Relaxed structures from a DFT study of Cr on Ti's site at the prismatic ⟨a⟩ edge dislocation in Ti (P63/mmc)

They can include metastable forms and reference structures, such as a clean host or a free molecule. Learned potentials proposed many of the starting structures, and made any amorphous part.

The defect in the dipole's cell (CrTi647, net moment 1.8 μB), relaxed in PBEsol with the first 426 atoms held:
648
Lattice="39.0903 0 0 1.3669 30.2865 0 0 0 9.1859" pbc="T T T"
Ti 35.373 1.464 0.001
Ti 38.375 1.549 0.001
Ti 2.349 1.72 0.001
Ti 5.351 1.794 0.001
Ti 8.366 1.8 0.001
Ti 11.387 1.804 0.001
Ti 14.396 1.802 0.001
Ti 36.849 3.979 0.001
Ti 0.764 4.079 0.001
Ti 3.854 4.269 0.001
Ti 6.862 4.295 0.001
Ti 9.87 4.295 0.001
Ti 12.877 4.305 0.001
Ti 38.282 6.525 0.001
Ti 2.228 6.642 0.002
Ti 5.391 6.898 0.001
Ti 8.375 6.884 0.002
Ti 11.351 6.891 0.001
Ti 36.578 9 0.001
Ti 39.423 9.109 0.001
Ti 3.113 9.296 0.001
Ti 5.839 9.607 0.001
Ti 8.523 9.632 0
Ti 11.192 9.638 0.001
Ti 37.869 11.627 0.001
Ti 1.561 11.802 0.001
Ti 4.327 12.024 0.001
Ti 7.117 12.158 0
Ti 9.85 12.176 0
Ti 12.583 12.172 0
Ti 36.386 14.142 0.001
Ti 39.161 14.312 0.001
Ti 2.85 14.49 0
Ti 5.649 14.619 0
Ti 14.035 14.642 0
Ti 8.451 14.713 0
Ti 11.234 14.721 0
Ti 34.924 16.655 0.001
Ti 37.693 16.821 0.001
Ti 1.383 16.986 0.001
Ti 4.19 17.102 0
Ti 15.478 17.134 0
Ti 7.008 17.199 0
Ti 12.66 17.216 0
Ti 9.834 17.254 0
Ti 30.769 19.231 0.002
Ti 33.468 19.152 0.001
Ti 36.209 19.306 0.001
Ti 19.756 19.527 0.001
Ti 38.987 19.47 0.001
Ti 2.712 19.585 0
Ti 16.933 19.626 0.001
Ti 5.546 19.679 0
Ti 8.393 19.742 0
Ti 14.098 19.705 0
Ti 11.25 19.751 0
Ti 34.741 21.741 0.002
Ti 24.06 21.888 0.001
Ti 32.104 21.859 0
Ti 37.467 21.936 0.001
Ti 1.205 22.046 0.001
Ti 21.252 21.999 0.001
Ti 4.048 22.139 0
Ti 18.423 22.095 0.001
Ti 6.919 22.209 0
Ti 9.806 22.24 0
Ti 12.693 22.23 0
Ti 15.567 22.177 0
Ti 26.202 24.34 0.001
Ti 35.342 24.343 0.001
Ti 29.25 24.415 0.001
Ti 32.283 24.418 0.001
Ti 23.085 24.453 0.001
Ti 38.474 24.483 0.001
Ti 2.381 24.583 0.001
Ti 17.145 24.63 0.001
Ti 20.098 24.551 0.001
Ti 5.343 24.656 0.001
Ti 8.299 24.703 0.001
Ti 11.252 24.716 0.001
Ti 14.201 24.69 0
Ti 24.738 26.79 0.001
Ti 27.73 26.785 0.001
Ti 30.761 26.802 0.001
Ti 33.795 26.784 0.001
Ti 36.793 26.791 0.001
Ti 21.702 26.948 0.001
Ti 39.858 26.967 0.001
Ti 3.774 27.076 0.001
Ti 6.763 27.138 0.001
Ti 15.732 27.129 0.001
Ti 18.709 27.059 0.001
Ti 9.754 27.17 0.001
Ti 12.748 27.167 0.001
Ti 32.27 29.225 0.001
Ti 35.273 29.254 0.001
Ti 38.268 29.313 0.001
Ti 2.236 29.48 0.001
Ti 20.234 29.476 0.001
Ti 5.241 29.573 0.001
Ti 8.236 29.614 0.001
Ti 11.249 29.623 0.001
Ti 14.257 29.614 0.001
Ti 17.243 29.571 0.001
Ti 33.896 0.686 2.298
Ti 36.899 0.769 2.298
Ti 0.867 0.935 2.298
Ti 3.864 1.004 2.298
Ti 6.856 1.041 2.298
Ti 9.875 1.048 2.298
Ti 12.889 1.037 2.298
Ti 15.872 0.995 2.297
Ti 35.368 3.178 2.298
Ti 38.373 3.281 2.298
Ti 2.346 3.454 2.298
Ti 5.339 3.489 2.298
Ti 8.357 3.471 2.298
Ti 11.383 3.473 2.298
Ti 14.395 3.491 2.297
Ti 36.776 5.669 2.298
Ti 0.678 5.772 2.298
Ti 3.771 5.925 2.298
Ti 6.843 5.861 2.298
Ti 9.865 5.852 2.298
Ti 12.887 5.869 2.298
Ti 38.002 8.199 2.298
Ti 1.756 8.311 2.298
Ti 7.156 8.42 2.299
Ti 9.861 8.409 2.297
Ti 12.566 8.43 2.298
Ti 4.507 8.522 2.297
Ti 36.501 10.655 2.298
Ti 39.325 10.765 2.298
Ti 3.027 10.933 2.298
Ti 8.491 11.031 2.296
Ti 11.216 11.036 2.297
Ti 5.783 11.106 2.297
Ti 37.844 13.247 2.298
Ti 1.539 13.408 2.297
Ti 4.312 13.583 2.297
Ti 7.101 13.678 2.296
Ti 9.845 13.676 2.296
Ti 12.59 13.691 2.296
Ti 36.382 15.738 2.298
Ti 39.16 15.911 2.297
Ti 2.842 16.089 2.297
Ti 5.642 16.208 2.297
Ti 14.029 16.231 2.296
Ti 8.444 16.283 2.297
Ti 11.225 16.29 2.296
Ti 32.136 18.089 2.298
Ti 34.911 18.2 2.297
Ti 37.671 18.414 2.297
Ti 1.352 18.601 2.297
Ti 4.16 18.729 2.297
Ti 18.306 18.656 2.297
Ti 6.988 18.82 2.297
Ti 12.653 18.835 2.297
Ti 15.484 18.76 2.297
Ti 9.82 18.866 2.297
Ti 28.109 20.615 2.298
Ti 30.764 20.632 2.299
Ti 33.42 20.626 2.297
Ti 25.404 20.86 2.297
Ti 36.125 20.921 2.298
Ti 22.653 21.05 2.297
Ti 38.881 21.12 2.297
Ti 2.621 21.239 2.297
Ti 19.839 21.173 2.297
Ti 5.482 21.335 2.297
Ti 16.987 21.277 2.297
Ti 8.358 21.395 2.297
Ti 11.242 21.402 2.297
Ti 14.12 21.357 2.297
Ti 27.789 23.342 2.298
Ti 30.766 23.388 2.298
Ti 33.743 23.352 2.298
Ti 24.649 23.554 2.298
Ti 36.908 23.605 2.297
Ti 21.61 23.662 2.297
Ti 39.953 23.716 2.297
Ti 3.851 23.811 2.297
Ti 15.668 23.847 2.297
Ti 18.626 23.76 2.297
Ti 6.816 23.886 2.297
Ti 9.772 23.919 2.297
Ti 12.721 23.905 2.297
Ti 26.248 25.973 2.297
Ti 29.251 25.974 2.297
Ti 32.269 25.979 2.297
Ti 35.276 25.988 2.297
Ti 23.175 26.125 2.297
Ti 20.179 26.227 2.297
Ti 38.375 26.168 2.297
Ti 2.291 26.268 2.297
Ti 5.279 26.346 2.297
Ti 17.201 26.312 2.297
Ti 8.265 26.399 2.297
Ti 11.247 26.414 2.297
Ti 14.226 26.38 2.297
Ti 30.754 28.475 2.297
Ti 33.778 28.474 2.297
Ti 36.784 28.528 2.297
Ti 21.695 28.668 2.297
Ti 39.85 28.698 2.297
Ti 3.764 28.789 2.297
Ti 6.75 28.849 2.297
Ti 15.731 28.833 2.297
Ti 18.706 28.764 2.297
Ti 9.744 28.885 2.297
Ti 12.745 28.879 2.297
Ti 35.373 1.464 4.594
Ti 38.375 1.549 4.594
Ti 2.349 1.72 4.594
Ti 5.351 1.794 4.594
Ti 8.366 1.8 4.594
Ti 11.387 1.803 4.594
Ti 14.396 1.802 4.594
Ti 36.849 3.979 4.594
Ti 0.764 4.079 4.594
Ti 3.854 4.269 4.594
Ti 6.862 4.295 4.594
Ti 9.87 4.295 4.594
Ti 12.877 4.305 4.594
Ti 38.282 6.525 4.594
Ti 2.228 6.642 4.595
Ti 5.39 6.898 4.594
Ti 8.375 6.884 4.595
Ti 11.351 6.89 4.594
Ti 36.578 9 4.594
Ti 39.423 9.109 4.594
Ti 3.113 9.296 4.594
Ti 5.839 9.607 4.594
Ti 8.523 9.632 4.593
Ti 11.192 9.638 4.594
Ti 37.869 11.626 4.594
Ti 1.561 11.802 4.594
Ti 4.327 12.024 4.593
Ti 7.117 12.158 4.593
Ti 9.85 12.176 4.593
Ti 12.583 12.172 4.593
Ti 36.386 14.142 4.594
Ti 39.161 14.313 4.594
Ti 2.85 14.49 4.593
Ti 5.649 14.619 4.593
Ti 14.035 14.642 4.593
Ti 8.451 14.714 4.593
Ti 11.234 14.721 4.593
Ti 34.924 16.655 4.594
Ti 37.693 16.821 4.594
Ti 1.383 16.986 4.594
Ti 4.19 17.102 4.593
Ti 15.478 17.134 4.593
Ti 7.008 17.199 4.593
Ti 12.66 17.216 4.593
Ti 9.834 17.254 4.593
Ti 30.769 19.231 4.595
Ti 33.469 19.152 4.594
Ti 36.209 19.306 4.594
Ti 19.756 19.527 4.594
Ti 38.987 19.47 4.594
Ti 2.712 19.585 4.593
Ti 16.933 19.626 4.593
Ti 5.546 19.679 4.593
Ti 8.393 19.742 4.593
Ti 14.098 19.705 4.593
Ti 11.25 19.751 4.593
Ti 26.777 21.735 4.591
Ti 34.741 21.741 4.595
Ti 24.06 21.888 4.594
Ti 29.419 21.854 4.593
Ti 32.104 21.858 4.592
Ti 37.467 21.935 4.594
Ti 1.205 22.046 4.594
Ti 21.252 21.999 4.594
Ti 4.048 22.139 4.593
Ti 18.423 22.095 4.593
Ti 6.919 22.209 4.593
Ti 9.806 22.24 4.593
Ti 12.693 22.23 4.593
Ti 15.567 22.177 4.593
Ti 26.202 24.34 4.594
Ti 35.342 24.343 4.594
Ti 29.249 24.415 4.594
Ti 32.283 24.418 4.594
Ti 23.085 24.453 4.594
Ti 38.474 24.483 4.594
Ti 2.381 24.582 4.593
Ti 17.145 24.63 4.593
Ti 20.098 24.551 4.594
Ti 5.343 24.656 4.594
Ti 8.299 24.703 4.593
Ti 11.252 24.716 4.593
Ti 14.201 24.69 4.593
Ti 24.738 26.79 4.594
Ti 27.73 26.785 4.594
Ti 30.761 26.802 4.594
Ti 33.795 26.784 4.594
Ti 36.793 26.791 4.594
Ti 21.702 26.948 4.594
Ti 39.858 26.967 4.594
Ti 3.774 27.076 4.594
Ti 6.763 27.138 4.594
Ti 15.732 27.129 4.594
Ti 18.709 27.059 4.594
Ti 9.754 27.17 4.594
Ti 12.748 27.167 4.594
Ti 32.27 29.225 4.594
Ti 35.273 29.254 4.594
Ti 38.268 29.313 4.594
Ti 2.236 29.48 4.594
Ti 20.234 29.476 4.594
Ti 5.241 29.573 4.594
Ti 8.236 29.614 4.594
Ti 11.249 29.623 4.594
Ti 14.257 29.615 4.594
Ti 17.243 29.571 4.594
Ti 33.896 0.685 6.891
Ti 36.899 0.769 6.89
Ti 0.867 0.935 6.891
Ti 3.864 1.004 6.89
Ti 6.856 1.041 6.891
Ti 9.875 1.048 6.891
Ti 12.889 1.037 6.89
Ti 15.872 0.995 6.89
Ti 35.368 3.178 6.891
Ti 38.373 3.281 6.891
Ti 2.346 3.454 6.891
Ti 5.339 3.489 6.891
Ti 8.357 3.471 6.891
Ti 11.383 3.473 6.891
Ti 14.395 3.491 6.89
Ti 36.776 5.669 6.891
Ti 0.678 5.773 6.891
Ti 3.771 5.925 6.891
Ti 6.843 5.861 6.89
Ti 9.865 5.852 6.891
Ti 12.887 5.869 6.891
Ti 38.002 8.199 6.891
Ti 1.756 8.311 6.891
Ti 7.156 8.42 6.893
Ti 9.861 8.409 6.89
Ti 12.566 8.43 6.89
Ti 4.507 8.522 6.89
Ti 36.501 10.655 6.891
Ti 39.325 10.765 6.891
Ti 3.027 10.933 6.891
Ti 8.491 11.031 6.889
Ti 11.216 11.037 6.89
Ti 5.783 11.106 6.89
Ti 37.844 13.247 6.891
Ti 1.539 13.408 6.89
Ti 4.312 13.583 6.89
Ti 7.101 13.678 6.889
Ti 9.845 13.676 6.89
Ti 12.59 13.691 6.889
Ti 36.382 15.738 6.891
Ti 39.16 15.911 6.89
Ti 2.842 16.089 6.89
Ti 5.642 16.209 6.89
Ti 14.029 16.231 6.89
Ti 8.444 16.283 6.89
Ti 11.226 16.29 6.89
Ti 32.136 18.089 6.891
Ti 34.912 18.2 6.89
Ti 37.67 18.414 6.89
Ti 1.352 18.601 6.89
Ti 4.16 18.729 6.89
Ti 18.306 18.656 6.89
Ti 6.988 18.82 6.89
Ti 12.653 18.835 6.89
Ti 15.484 18.76 6.89
Ti 9.82 18.866 6.89
Ti 28.108 20.614 6.891
Ti 30.764 20.632 6.891
Ti 33.42 20.626 6.89
Ti 25.404 20.861 6.89
Ti 36.125 20.92 6.891
Ti 22.653 21.05 6.89
Ti 38.881 21.12 6.891
Ti 2.621 21.239 6.89
Ti 19.839 21.173 6.89
Ti 5.482 21.335 6.89
Ti 16.987 21.277 6.89
Ti 8.358 21.395 6.89
Ti 11.242 21.402 6.89
Ti 14.12 21.357 6.89
Ti 27.79 23.342 6.891
Ti 30.766 23.387 6.891
Ti 33.743 23.352 6.891
Ti 24.649 23.554 6.891
Ti 36.907 23.605 6.89
Ti 21.61 23.662 6.89
Ti 39.953 23.716 6.89
Ti 3.851 23.811 6.89
Ti 15.668 23.847 6.89
Ti 18.626 23.76 6.89
Ti 6.816 23.886 6.89
Ti 9.772 23.919 6.89
Ti 12.721 23.905 6.89
Ti 26.248 25.973 6.89
Ti 29.251 25.974 6.89
Ti 32.269 25.979 6.89
Ti 35.276 25.987 6.89
Ti 23.175 26.124 6.89
Ti 20.179 26.227 6.89
Ti 38.375 26.168 6.89
Ti 2.291 26.268 6.89
Ti 5.279 26.346 6.89
Ti 17.201 26.312 6.89
Ti 8.265 26.399 6.89
Ti 11.247 26.414 6.89
Ti 14.226 26.38 6.89
Ti 30.754 28.475 6.89
Ti 33.778 28.474 6.89
Ti 36.784 28.528 6.89
Ti 21.695 28.668 6.89
Ti 39.85 28.698 6.89
Ti 3.764 28.789 6.89
Ti 6.75 28.849 6.89
Ti 15.731 28.832 6.89
Ti 18.706 28.764 6.89
Ti 9.744 28.885 6.89
Ti 12.745 28.879 6.89
Ti 26.777 21.735 9.185
Ti 29.419 21.854 9.185
Ti 26.389 1.419 0.001
Ti 29.38 1.395 0.001
Ti 32.383 1.413 0.001
Ti 23.412 1.476 0.001
Ti 20.428 1.575 0.001
Ti 17.388 1.733 0.001
Ti 24.916 3.931 0.001
Ti 27.874 3.889 0.001
Ti 30.862 3.873 0.001
Ti 33.858 3.911 0.002
Ti 21.94 4.018 0.001
Ti 18.951 4.115 0.001
Ti 15.882 4.29 0.001
Ti 26.362 6.431 0.001
Ti 29.35 6.378 0.001
Ti 32.326 6.379 0.001
Ti 35.299 6.436 0.001
Ti 23.501 6.464 0
Ti 20.535 6.578 0.001
Ti 17.49 6.689 0.001
Ti 14.335 6.919 0.001
Ti 27.884 8.928 0.002
Ti 30.808 8.88 0.001
Ti 33.701 8.912 0.001
Cr 25.07 8.991 0.004
Ti 22.292 9.1 0.001
Ti 19.404 9.173 0.001
Ti 16.618 9.344 0.001
Ti 13.881 9.625 0.001
Ti 29.378 11.41 0.001
Ti 32.22 11.429 0.001
Ti 26.564 11.458 0.001
Ti 35.053 11.506 0.001
Ti 23.722 11.579 0.002
Ti 20.936 11.692 0.001
Ti 18.149 11.863 0.001
Ti 15.375 12.056 0.001
Ti 27.985 14.005 0.002
Ti 30.788 13.967 0.001
Ti 33.585 14.03 0.001
Ti 25.189 14.092 0.002
Ti 22.406 14.231 0.001
Ti 19.622 14.381 0.001
Ti 16.837 14.53 0.001
Ti 26.635 16.626 0.002
Ti 29.408 16.56 0.002
Ti 32.142 16.572 0.002
Ti 23.857 16.759 0.001
Ti 21.084 16.898 0.001
Ti 18.289 17.033 0.001
Ti 28.067 19.148 0.002
Ti 25.329 19.26 0.001
Ti 22.558 19.406 0.001
Ti 29.246 29.226 0.001
Ti 23.263 29.32 0.001
Ti 26.248 29.256 0.001
Ti 25.105 10.566 2.248
Ti 24.877 0.681 2.299
Ti 27.875 0.651 2.297
Ti 30.89 0.66 2.298
Ti 21.884 0.762 2.297
Ti 18.855 0.921 2.297
Ti 26.387 3.119 2.299
Ti 29.369 3.113 2.298
Ti 32.371 3.129 2.297
Ti 23.4 3.177 2.294
Ti 20.416 3.295 2.3
Ti 17.38 3.457 2.298
Ti 24.947 5.591 2.313
Ti 27.884 5.586 2.289
Ti 30.841 5.574 2.293
Ti 33.808 5.606 2.297
Ti 22.006 5.697 2.3
Ti 19.031 5.8 2.292
Ti 15.954 5.94 2.296
Ti 29.358 8.048 2.29
Ti 23.678 8.146 2.259
Ti 26.457 8.091 2.272
Ti 32.256 8.057 2.299
Ti 35.144 8.111 2.298
Ti 20.817 8.241 2.284
Ti 17.975 8.351 2.299
Ti 15.221 8.545 2.297
Ti 30.807 10.536 2.298
Ti 27.959 10.558 2.311
Ti 33.661 10.571 2.297
Ti 22.275 10.717 2.313
Ti 19.47 10.823 2.297
Ti 16.683 10.976 2.296
Ti 13.925 11.124 2.297
Ti 29.374 13.039 2.294
Ti 26.539 13.091 2.296
Ti 32.21 13.051 2.3
Ti 35.033 13.135 2.298
Ti 23.744 13.195 2.299
Ti 20.941 13.323 2.292
Ti 18.159 13.467 2.299
Ti 15.381 13.615 2.297
Ti 30.782 15.541 2.298
Ti 27.977 15.587 2.301
Ti 33.585 15.616 2.297
Ti 25.185 15.694 2.293
Ti 22.4 15.832 2.3
Ti 19.62 15.991 2.297
Ti 16.835 16.132 2.296
Ti 29.407 18.08 2.297
Ti 26.639 18.166 2.298
Ti 23.875 18.345 2.298
Ti 21.103 18.515 2.297
Ti 24.735 28.514 2.297
Ti 27.735 28.468 2.298
Ti 26.396 1.416 4.594
Ti 29.381 1.394 4.594
Ti 32.385 1.413 4.594
Ti 23.409 1.479 4.594
Ti 20.426 1.574 4.594
Ti 17.389 1.732 4.594
Ti 24.91 3.919 4.594
Ti 27.881 3.893 4.594
Ti 30.873 3.871 4.594
Ti 33.861 3.91 4.594
Ti 21.948 4.018 4.594
Ti 18.948 4.12 4.594
Ti 15.878 4.289 4.594
Ti 26.432 6.417 4.594
Ti 29.38 6.363 4.594
Ti 32.332 6.373 4.594
Ti 35.3 6.436 4.594
Ti 23.478 6.494 4.594
Ti 20.499 6.577 4.594
Ti 17.485 6.683 4.594
Ti 14.335 6.918 4.594
Ti 27.931 8.881 4.594
Ti 30.809 8.876 4.594
Ti 33.703 8.913 4.594
Ti 22.229 9.037 4.594
Ti 25.067 8.97 4.595
Ti 19.404 9.174 4.594
Ti 16.614 9.345 4.594
Ti 13.88 9.625 4.594
Ti 29.388 11.424 4.594
Ti 32.225 11.427 4.594
Ti 26.532 11.472 4.595
Ti 35.054 11.506 4.594
Ti 23.754 11.577 4.594
Ti 20.925 11.71 4.594
Ti 18.144 11.86 4.594
Ti 15.374 12.056 4.593
Ti 27.988 13.996 4.594
Ti 30.784 13.97 4.594
Ti 33.585 14.032 4.594
Ti 25.191 14.119 4.595
Ti 22.401 14.22 4.594
Ti 19.625 14.384 4.594
Ti 16.836 14.531 4.593
Ti 26.631 16.63 4.595
Ti 29.41 16.564 4.595
Ti 32.143 16.571 4.595
Ti 23.86 16.759 4.594
Ti 21.082 16.902 4.594
Ti 18.289 17.033 4.594
Ti 28.067 19.149 4.595
Ti 25.329 19.262 4.594
Ti 22.557 19.406 4.594
Ti 29.246 29.227 4.594
Ti 23.264 29.32 4.594
Ti 26.247 29.256 4.594
Ti 24.877 0.68 6.888
Ti 27.875 0.651 6.891
Ti 30.89 0.66 6.891
Ti 21.883 0.762 6.89
Ti 18.855 0.921 6.891
Ti 26.387 3.119 6.89
Ti 29.369 3.112 6.89
Ti 32.371 3.129 6.892
Ti 23.4 3.177 6.894
Ti 20.416 3.294 6.888
Ti 17.38 3.457 6.889
Ti 24.947 5.59 6.875
Ti 27.885 5.586 6.9
Ti 30.841 5.574 6.896
Ti 33.808 5.606 6.892
Ti 22.006 5.697 6.888
Ti 19.031 5.8 6.896
Ti 15.954 5.94 6.891
Ti 29.358 8.047 6.899
Ti 23.679 8.146 6.931
Ti 26.457 8.092 6.917
Ti 32.256 8.057 6.89
Ti 35.144 8.111 6.891
Ti 20.818 8.241 6.905
Ti 17.975 8.351 6.888
Ti 15.221 8.545 6.89
Ti 30.808 10.536 6.89
Ti 25.103 10.567 6.94
Ti 27.96 10.558 6.877
Ti 33.661 10.571 6.892
Ti 22.275 10.718 6.874
Ti 19.47 10.823 6.89
Ti 16.684 10.976 6.891
Ti 13.925 11.124 6.89
Ti 29.373 13.04 6.895
Ti 26.54 13.092 6.893
Ti 32.21 13.051 6.889
Ti 35.033 13.135 6.891
Ti 23.745 13.194 6.889
Ti 20.941 13.323 6.895
Ti 18.159 13.467 6.888
Ti 15.381 13.615 6.889
Ti 30.782 15.541 6.891
Ti 27.977 15.586 6.888
Ti 33.585 15.616 6.891
Ti 25.185 15.694 6.896
Ti 22.401 15.831 6.887
Ti 19.62 15.99 6.89
Ti 16.835 16.132 6.89
Ti 29.407 18.08 6.892
Ti 26.639 18.166 6.891
Ti 23.875 18.345 6.89
Ti 21.103 18.515 6.891
Ti 24.735 28.514 6.891
Ti 27.735 28.468 6.89

The defect in the perfect supercell (CrTi255, net moment 2.1 μB), relaxed in PBEsol with the first 38 atoms held:
256
Lattice="23.2114 0 0 11.6057 20.1017 0 0 0 9.1859" pbc="T T T"
Ti 11.606 1.675 0
Ti 11.606 6.701 0
Ti 10.155 9.213 0
Ti 13.056 9.213 0
Ti 17.409 11.726 0
Ti 29.014 11.726 0
Ti 21.761 14.239 0
Ti 24.662 14.239 0
Ti 23.212 16.751 0
Ti 11.606 3.35 2.297
Ti 11.606 8.376 2.297
Ti 7.254 10.888 2.297
Ti 15.958 10.888 2.297
Ti 20.31 13.401 2.297
Ti 23.212 13.401 2.297
Ti 26.113 13.401 2.297
Ti 21.761 15.914 2.297
Ti 24.662 15.914 2.297
Ti 23.212 18.427 2.297
Ti 11.606 1.675 4.593
Ti 11.606 6.701 4.593
Ti 10.155 9.213 4.593
Ti 13.056 9.213 4.593
Ti 17.409 11.726 4.593
Ti 29.014 11.726 4.593
Ti 21.761 14.239 4.593
Ti 24.662 14.239 4.593
Ti 23.212 16.751 4.593
Ti 11.606 3.35 6.889
Ti 11.606 8.376 6.889
Ti 7.254 10.888 6.889
Ti 15.958 10.888 6.889
Ti 20.31 13.401 6.889
Ti 23.212 13.401 6.889
Ti 26.113 13.401 6.889
Ti 21.761 15.914 6.889
Ti 24.662 15.914 6.889
Ti 23.212 18.427 6.889
Ti 2.867 1.705 0.001
Ti 5.79 1.677 0
Ti 8.697 1.675 0
Ti 14.516 1.676 0
Ti 17.424 1.677 0
Ti 20.346 1.704 0
Cr 23.21 1.677 0.001
Ti 21.755 4.144 0
Ti 24.671 4.144 0
Ti 4.348 4.186 0
Ti 7.253 4.189 0
Ti 10.157 4.187 0
Ti 13.058 4.187 0
Ti 15.961 4.189 0
Ti 18.866 4.186 0
Ti 5.804 6.7 0
Ti 8.704 6.7 0
Ti 14.509 6.701 0
Ti 17.41 6.7 0
Ti 20.317 6.688 0
Ti 23.212 6.676 0
Ti 26.109 6.688 0
Ti 7.253 9.215 0
Ti 15.96 9.215 0
Ti 18.864 9.207 0
Ti 21.761 9.207 0
Ti 24.663 9.206 0
Ti 27.56 9.207 0
Ti 8.704 11.727 0
Ti 11.607 11.727 0
Ti 14.51 11.726 0
Ti 20.311 11.726 0
Ti 23.212 11.724 0
Ti 26.113 11.726 0
Ti 10.158 14.24 0
Ti 13.056 14.24 0
Ti 15.955 14.246 0
Ti 18.859 14.24 0
Ti 27.565 14.241 0
Ti 30.47 14.246 0
Ti 11.607 16.758 0
Ti 14.5 16.763 0
Ti 17.403 16.756 0
Ti 20.309 16.753 0
Ti 26.116 16.753 0
Ti 29.022 16.756 0
Ti 31.926 16.763 0
Ti 13.016 19.28 0.001
Ti 15.937 19.277 0
Ti 18.854 19.268 0
Ti 21.761 19.264 0
Ti 24.665 19.264 0
Ti 27.572 19.269 0
Ti 30.489 19.277 0
Ti 33.41 19.281 0
Ti 4.335 0.839 2.291
Ti 7.243 0.838 2.298
Ti 10.151 0.837 2.296
Ti 13.058 0.837 2.296
Ti 15.966 0.838 2.298
Ti 18.875 0.84 2.292
Ti 1.412 0.858 2.262
Ti 21.796 0.858 2.264
Ti 23.212 3.306 2.262
Ti 2.919 3.361 2.31
Ti 5.808 3.352 2.295
Ti 8.705 3.35 2.296
Ti 14.505 3.351 2.296
Ti 17.402 3.352 2.296
Ti 20.292 3.36 2.31
Ti 21.766 5.846 2.292
Ti 24.655 5.847 2.291
Ti 4.356 5.866 2.295
Ti 7.254 5.863 2.298
Ti 10.154 5.862 2.296
Ti 13.055 5.863 2.296
Ti 15.956 5.863 2.298
Ti 18.854 5.867 2.296
Ti 5.803 8.376 2.296
Ti 8.704 8.375 2.296
Ti 14.506 8.376 2.296
Ti 17.406 8.376 2.296
Ti 20.313 8.367 2.298
Ti 23.21 8.366 2.292
Ti 26.108 8.367 2.298
Ti 10.154 10.887 2.296
Ti 13.056 10.887 2.296
Ti 18.86 10.886 2.296
Ti 21.76 10.884 2.296
Ti 24.661 10.884 2.296
Ti 27.562 10.885 2.296
Ti 8.704 13.399 2.296
Ti 11.605 13.399 2.298
Ti 14.507 13.399 2.296
Ti 17.407 13.402 2.296
Ti 29.015 13.402 2.296
Ti 10.153 15.907 2.295
Ti 13.057 15.907 2.295
Ti 15.952 15.92 2.298
Ti 18.855 15.916 2.296
Ti 27.567 15.916 2.296
Ti 30.47 15.921 2.298
Ti 11.605 18.405 2.31
Ti 14.496 18.439 2.292
Ti 17.399 18.431 2.292
Ti 20.306 18.428 2.296
Ti 26.117 18.428 2.296
Ti 29.022 18.431 2.292
Ti 31.925 18.439 2.291
Ti 2.885 1.662 4.593
Ti 5.787 1.677 4.593
Ti 8.699 1.675 4.593
Ti 14.514 1.676 4.593
Ti 17.426 1.678 4.593
Ti 20.328 1.663 4.593
Ti 23.214 1.676 4.593
Ti 4.361 4.192 4.593
Ti 7.256 4.186 4.593
Ti 10.156 4.187 4.593
Ti 13.058 4.188 4.593
Ti 15.959 4.186 4.593
Ti 18.854 4.192 4.593
Ti 21.781 4.18 4.593
Ti 24.643 4.182 4.593
Ti 5.803 6.703 4.593
Ti 8.705 6.701 4.593
Ti 14.508 6.701 4.593
Ti 17.411 6.703 4.593
Ti 20.318 6.686 4.593
Ti 23.213 6.705 4.593
Ti 26.107 6.685 4.593
Ti 7.254 9.214 4.593
Ti 15.959 9.214 4.593
Ti 18.863 9.209 4.593
Ti 21.764 9.212 4.593
Ti 24.66 9.212 4.593
Ti 27.562 9.209 4.593
Ti 8.705 11.727 4.593
Ti 11.607 11.725 4.593
Ti 14.509 11.726 4.593
Ti 20.311 11.725 4.593
Ti 23.212 11.727 4.593
Ti 26.113 11.725 4.593
Ti 10.154 14.239 4.593
Ti 13.06 14.239 4.593
Ti 15.956 14.243 4.593
Ti 18.859 14.24 4.593
Ti 27.566 14.241 4.593
Ti 30.469 14.244 4.593
Ti 11.607 16.744 4.593
Ti 14.498 16.765 4.593
Ti 17.41 16.755 4.593
Ti 20.311 16.752 4.593
Ti 26.114 16.752 4.593
Ti 29.016 16.755 4.593
Ti 31.928 16.766 4.593
Ti 13.061 19.286 4.594
Ti 15.962 19.263 4.593
Ti 18.858 19.263 4.593
Ti 21.761 19.265 4.593
Ti 24.666 19.265 4.593
Ti 27.568 19.263 4.593
Ti 30.463 19.262 4.592
Ti 33.365 19.285 4.593
Ti 4.334 0.839 6.894
Ti 7.243 0.838 6.888
Ti 10.151 0.837 6.89
Ti 13.058 0.837 6.89
Ti 15.966 0.838 6.888
Ti 18.874 0.839 6.894
Ti 1.412 0.858 6.925
Ti 21.797 0.858 6.923
Ti 23.211 3.306 6.924
Ti 2.919 3.36 6.875
Ti 5.808 3.352 6.891
Ti 8.705 3.35 6.89
Ti 14.505 3.351 6.89
Ti 17.402 3.352 6.891
Ti 20.291 3.36 6.877
Ti 21.766 5.847 6.894
Ti 24.655 5.847 6.894
Ti 4.356 5.866 6.891
Ti 7.253 5.863 6.888
Ti 10.154 5.863 6.89
Ti 13.055 5.863 6.89
Ti 15.956 5.863 6.888
Ti 18.854 5.866 6.891
Ti 5.803 8.376 6.89
Ti 8.704 8.374 6.89
Ti 14.506 8.376 6.89
Ti 17.406 8.376 6.89
Ti 20.312 8.367 6.888
Ti 23.21 8.366 6.894
Ti 26.108 8.367 6.888
Ti 10.154 10.887 6.89
Ti 13.056 10.887 6.89
Ti 18.86 10.886 6.89
Ti 21.76 10.884 6.89
Ti 24.661 10.884 6.89
Ti 27.562 10.885 6.89
Ti 8.704 13.399 6.89
Ti 11.605 13.399 6.888
Ti 14.507 13.399 6.89
Ti 17.407 13.402 6.89
Ti 29.015 13.402 6.89
Ti 10.153 15.907 6.891
Ti 13.057 15.907 6.891
Ti 15.952 15.92 6.888
Ti 18.855 15.916 6.89
Ti 27.567 15.916 6.89
Ti 30.47 15.92 6.888
Ti 11.604 18.404 6.876
Ti 14.496 18.438 6.895
Ti 17.399 18.431 6.894
Ti 20.306 18.428 6.89
Ti 26.117 18.428 6.89
Ti 29.022 18.431 6.894
Ti 31.925 18.439 6.894
